Relaxed structures: Fm-3m Xe(100) on Pnnm In4Te3(010)

3 cells of Xe(100) on 1 of In4Te3(010), with [011] along [001]; the film is strained by +2.8% and −1.2% in the plane and −0.9% along its normal. The learned potential PET-MAD placed the film on the substrate, for up to three pairs of terminations. DFT then relaxed up to 6 Å on each side of the interface, with the rest of the substrate held and the rest of the film rigid, and the same atoms of each slab alone.

The interface (In24Te18Xe18), relaxed in r2SCAN+rVV10:
60
Lattice="4.45 0 0 0 12.8343 0 0 0 57.6" pbc="T T F"
Te 4.448 8.245 6.611
In 4.447 11.348 7.033
In 2.222 8.19 8.37
Te 2.225 10.954 9.392
In 2.232 6.761 10.764
Te 2.233 1.772 11.162
In 4.448 10.904 11.359
Te 0.005 8.155 12.13
In 2.22 4.37 12.284
In 0.011 0.576 12.63
Te 0 4.62 14.157
In 2.225 7.755 14.54
Te 2.225 10.923 14.468
In 0 1.874 15.093
In 0 10.96 16.257
In 2.225 5.079 16.81
Te 2.225 1.911 16.882
Te 0 8.214 17.193
In 0 12.512 18.574
In 2.225 8.41 19.063
Te 0 4.664 19.23
Te 2.225 11.081 20.009
In 0 1.993 20.175
In 2.225 6.095 20.665
Te 2.225 1.797 22.046
Te 0 8.328 22.357
In 0 11.496 22.429
In 2.225 4.543 22.982
In 2.225 8.291 24.146
In 0 1.338 24.699
Te 0 4.506 24.771
Te 2.225 11.037 25.082
In 2.225 7.016 26.633
In 0 10.803 26.942
Te 2.225 1.79 27.125
In 2.222 4.524 27.957
Te 0 8.238 28.094
In 0.001 0.358 28.458
Te 4.447 4.572 29.911
In 4.447 1.795 30.839
In 2.221 4.884 32.334
Te 2.222 1.804 32.596
Xe 0.018 7.914 35.305
Xe 4.438 12.215 35.471
Xe 4.439 3.708 35.701
Xe 2.216 1.507 38.642
Xe 2.218 5.851 38.646
Xe 2.238 10.074 38.567
Xe 0.003 3.672 41.688
Xe 0.003 7.95 41.688
Xe 0.003 12.228 41.688
Xe 2.228 1.533 44.719
Xe 2.228 5.811 44.719
Xe 2.228 10.089 44.719
Xe 4.418 3.657 47.796
Xe 4.418 7.935 47.796
Xe 4.418 12.213 47.796
Xe 2.223 1.53 50.918
Xe 2.223 5.808 50.918
Xe 2.223 10.086 50.918

The strained slab of Fm-3m Xe(100) alone (Xe18), relaxed in r2SCAN+rVV10:
18
Lattice="4.45 0 0 0 12.8343 0 0 0 28.8" pbc="T T F"
Xe 4.436 3.658 6.683
Xe 4.436 7.936 6.684
Xe 4.436 12.214 6.684
Xe 2.224 1.534 9.803
Xe 2.224 5.815 9.803
Xe 2.224 10.093 9.803
Xe 0.007 3.67 12.887
Xe 0.007 7.949 12.887
Xe 0.007 12.227 12.887
Xe 2.233 1.531 15.918
Xe 2.233 5.809 15.918
Xe 2.233 10.088 15.918
Xe 4.423 3.656 18.995
Xe 4.423 7.934 18.995
Xe 4.423 12.212 18.995
Xe 2.228 1.528 22.117
Xe 2.228 5.806 22.117
Xe 2.228 10.084 22.117
